Relaxed surfaces of Zr2Fe3Si (P63/mmc)

Miller indices refer to the conventional cell with roughly a = 5.0 Å, c = 8.2 Å. A slab's termination, or an adsorbate's site, needn't be the most stable one. Unless it was free, the lattice is the bulk crystal's, which may come from another functional.

A (10-12) slab (18 Fe, 6 Si and 12 Zr atoms, net moment 29.3 μB), relaxed in r2SCAN:
36
Lattice="4.9816 0 0 0 11.8802 0 0 0 23.6572" pbc="T T F"
Zr 0 3.325 7.733
Fe 1.225 0.636 8.036
Fe 3.757 0.636 8.036
Zr 2.491 9.915 8.233
Fe 0 5.978 8.544
Si 0 8.428 8.82
Si 2.491 2.534 8.964
Fe 0 10.856 9.311
Zr 2.491 6.975 9.398
Fe 1.232 4.415 9.852
Fe 3.75 4.415 9.852
Zr 0 1.807 10.308
Zr 2.491 0.047 10.496
Fe 1.268 9.297 10.794
Fe 3.714 9.297 10.794
Zr 0 6.681 11.174
Fe 2.491 2.841 11.455
Si 2.491 5.287 11.829
Si 0 11.227 11.829
Fe 2.491 7.733 12.203
Zr 0 3.893 12.483
Fe 1.268 1.277 12.864
Fe 3.714 1.277 12.864
Zr 2.491 10.528 13.161
Zr 0 8.767 13.349
Fe 1.232 6.16 13.806
Fe 3.75 6.16 13.806
Zr 2.491 3.599 14.259
Fe 0 11.598 14.346
Si 2.491 8.04 14.693
Si 0 2.146 14.837
Fe 0 4.596 15.113
Zr 2.491 0.659 15.425
Fe 1.225 9.939 15.622
Fe 3.757 9.939 15.622
Zr 0 7.249 15.924

A (10-12) slab with CO2H added as an adsorbate (1 C, 36 Fe, 1 H, 2 O, 12 Si and 24 Zr atoms, net moment 58.4 μB), relaxed in r2SCAN with the first 38 atoms held:
76
Lattice="9.9632 0 0 0 11.8802 0 0 0 23.6572" pbc="T T F"
Zr 0 3.325 6.483
Zr 4.982 3.325 6.483
Fe 1.225 0.636 6.786
Fe 3.757 0.636 6.786
Fe 6.206 0.636 6.786
Fe 8.738 0.636 6.786
Zr 2.491 9.915 6.983
Zr 7.472 9.915 6.983
Fe 0 5.978 7.294
Fe 4.982 5.978 7.294
Si 0 8.428 7.57
Si 4.982 8.428 7.57
Si 2.491 2.534 7.714
Si 7.472 2.534 7.714
Zr 2.491 6.975 8.148
Zr 7.472 6.975 8.148
Fe 0 10.856 8.061
Fe 4.982 10.856 8.061
Fe 1.232 4.415 8.602
Fe 3.75 4.415 8.602
Fe 6.213 4.415 8.602
Fe 8.731 4.415 8.602
Zr 0 1.807 9.058
Zr 4.982 1.807 9.058
Zr 2.491 0.047 9.246
Zr 7.472 0.047 9.246
Fe 1.268 9.297 9.544
Fe 3.714 9.297 9.544
Fe 6.249 9.297 9.544
Fe 8.695 9.297 9.544
Zr 0 6.681 9.924
Zr 4.982 6.681 9.924
Fe 2.491 2.841 10.205
Fe 7.472 2.841 10.205
Si 2.491 5.287 10.579
Si 7.472 5.287 10.579
Si 0 11.227 10.579
Si 4.982 11.227 10.579
Fe 2.494 7.731 10.954
Fe 7.479 7.736 10.956
Zr 0.011 3.884 11.231
Zr 4.951 3.894 11.25
Fe 1.268 1.283 11.615
Fe 3.705 1.282 11.619
Fe 6.243 1.279 11.614
Fe 8.692 1.276 11.611
Zr 2.493 10.522 11.904
Zr 7.481 10.531 11.913
Zr 0.009 8.758 12.118
Zr 4.996 8.774 12.103
Fe 1.225 6.166 12.527
Fe 3.766 6.166 12.543
Fe 8.735 6.156 12.545
Fe 6.224 6.178 12.551
Zr 7.48 3.606 12.98
Fe 4.981 11.602 13.095
Fe 9.958 11.603 13.096
Zr 2.464 3.656 13.164
Si 2.511 8.042 13.435
Si 7.512 8.032 13.465
Si 4.975 2.155 13.588
Si 9.942 2.169 13.556
Fe 5.017 4.608 13.862
Fe 9.955 4.591 13.903
Zr 2.481 0.646 14.16
Zr 7.47 0.668 14.176
Fe 1.216 9.926 14.356
Fe 6.22 9.949 14.363
Fe 8.744 9.946 14.375
Fe 3.762 9.952 14.377
Zr 5.017 7.274 14.671
Zr 0.119 7.174 14.77
C 1.097 4.946 15.426
O 2.245 4.17 15.573
H 2.889 4.621 16.155
O 1.021 5.907 16.277

A (10-12) slab with CO2H added as an adsorbate (1 C, 36 Fe, 1 H, 2 O, 12 Si and 24 Zr atoms, net moment 58.9 μB), relaxed in r2SCAN with the first 38 atoms held:
76
Lattice="9.9632 0 0 0 11.8802 0 0 0 23.6572" pbc="T T F"
Zr 0 3.325 6.483
Zr 4.982 3.325 6.483
Fe 1.225 0.636 6.786
Fe 3.757 0.636 6.786
Fe 6.206 0.636 6.786
Fe 8.738 0.636 6.786
Zr 2.491 9.915 6.983
Zr 7.472 9.915 6.983
Fe 0 5.978 7.294
Fe 4.982 5.978 7.294
Si 0 8.428 7.57
Si 4.982 8.428 7.57
Si 2.491 2.534 7.714
Si 7.472 2.534 7.714
Zr 2.491 6.975 8.148
Zr 7.472 6.975 8.148
Fe 0 10.856 8.061
Fe 4.982 10.856 8.061
Fe 1.232 4.415 8.602
Fe 3.75 4.415 8.602
Fe 6.213 4.415 8.602
Fe 8.731 4.415 8.602
Zr 0 1.807 9.058
Zr 4.982 1.807 9.058
Zr 2.491 0.047 9.246
Zr 7.472 0.047 9.246
Fe 1.268 9.297 9.544
Fe 3.714 9.297 9.544
Fe 6.249 9.297 9.544
Fe 8.695 9.297 9.544
Zr 0 6.681 9.924
Zr 4.982 6.681 9.924
Fe 2.491 2.841 10.205
Fe 7.472 2.841 10.205
Si 2.491 5.287 10.579
Si 7.472 5.287 10.579
Si 0 11.227 10.579
Si 4.982 11.227 10.579
Fe 2.491 7.731 10.934
Fe 7.472 7.731 10.968
Zr 4.987 3.896 11.23
Zr 9.958 3.896 11.23
Fe 1.268 1.28 11.611
Fe 3.713 1.28 11.611
Fe 6.25 1.278 11.614
Fe 8.695 1.278 11.615
Zr 2.491 10.525 11.896
Zr 7.472 10.518 11.918
Zr 4.993 8.757 12.117
Zr 9.951 8.757 12.116
Fe 1.228 6.162 12.553
Fe 3.753 6.163 12.554
Fe 6.21 6.156 12.569
Fe 8.735 6.157 12.569
Zr 2.491 3.596 12.989
Zr 7.472 3.601 13.011
Fe 0.001 11.603 13.093
Fe 4.981 11.603 13.093
Si 2.49 8.07 13.363
Si 7.472 7.995 13.517
Si 0 2.154 13.587
Si 4.982 2.153 13.587
Fe 0.01 4.611 13.865
Fe 4.972 4.611 13.865
Zr 2.491 0.656 14.165
Zr 7.472 0.658 14.174
Fe 1.217 9.938 14.344
Fe 3.764 9.937 14.344
Fe 6.202 9.931 14.363
Fe 8.742 9.931 14.363
Zr 0.21 7.24 14.795
Zr 4.769 7.24 14.795
O 1.367 6.677 16.521
O 3.612 6.678 16.521
C 2.489 6.525 17.07
H 2.489 6.231 18.127

A (10-12) slab (36 Fe, 12 Si and 24 Zr atoms, net moment 58.5 μB), relaxed in r2SCAN with the first 38 atoms held:
72
Lattice="9.9632 0 0 0 11.8802 0 0 0 23.6572" pbc="T T F"
Zr 0 3.325 6.483
Zr 4.982 3.325 6.483
Fe 1.225 0.636 6.786
Fe 3.757 0.636 6.786
Fe 6.206 0.636 6.786
Fe 8.738 0.636 6.786
Zr 2.491 9.915 6.983
Zr 7.472 9.915 6.983
Fe 0 5.978 7.294
Fe 4.982 5.978 7.294
Si 0 8.428 7.57
Si 4.982 8.428 7.57
Si 2.491 2.534 7.714
Si 7.472 2.534 7.714
Zr 2.491 6.975 8.148
Zr 7.472 6.975 8.148
Fe 0 10.856 8.061
Fe 4.982 10.856 8.061
Fe 1.232 4.415 8.602
Fe 3.75 4.415 8.602
Fe 6.213 4.415 8.602
Fe 8.731 4.415 8.602
Zr 0 1.807 9.058
Zr 4.982 1.807 9.058
Zr 2.491 0.047 9.246
Zr 7.472 0.047 9.246
Fe 1.268 9.297 9.544
Fe 3.714 9.297 9.544
Fe 6.249 9.297 9.544
Fe 8.695 9.297 9.544
Zr 0 6.681 9.924
Zr 4.982 6.681 9.924
Fe 2.491 2.841 10.205
Fe 7.472 2.841 10.205
Si 2.491 5.287 10.579
Si 7.472 5.287 10.579
Si 0 11.227 10.579
Si 4.982 11.227 10.579
Fe 2.491 7.734 10.955
Fe 7.472 7.733 10.955
Zr 0 3.893 11.233
Zr 4.982 3.894 11.233
Fe 1.268 1.277 11.615
Fe 3.713 1.277 11.615
Fe 6.249 1.276 11.614
Fe 8.695 1.276 11.614
Zr 2.491 10.526 11.913
Zr 7.472 10.525 11.915
Zr -0.001 8.767 12.1
Zr 4.982 8.766 12.1
Fe 1.231 6.159 12.557
Fe 3.75 6.159 12.557
Fe 6.214 6.159 12.557
Fe 8.731 6.159 12.557
Zr 2.491 3.6 13.009
Zr 7.472 3.597 13.01
Fe 0.001 11.597 13.097
Fe 4.981 11.596 13.097
Si 2.49 8.039 13.443
Si 7.472 8.039 13.448
Si 4.983 2.146 13.587
Si 9.962 2.147 13.587
Fe 0 4.597 13.865
Fe 4.982 4.597 13.865
Zr 2.491 0.659 14.175
Zr 7.472 0.658 14.176
Fe 1.226 9.939 14.373
Fe 3.755 9.938 14.373
Fe 6.204 9.937 14.375
Fe 8.74 9.937 14.374
Zr 0 7.251 14.676
Zr 4.979 7.251 14.676
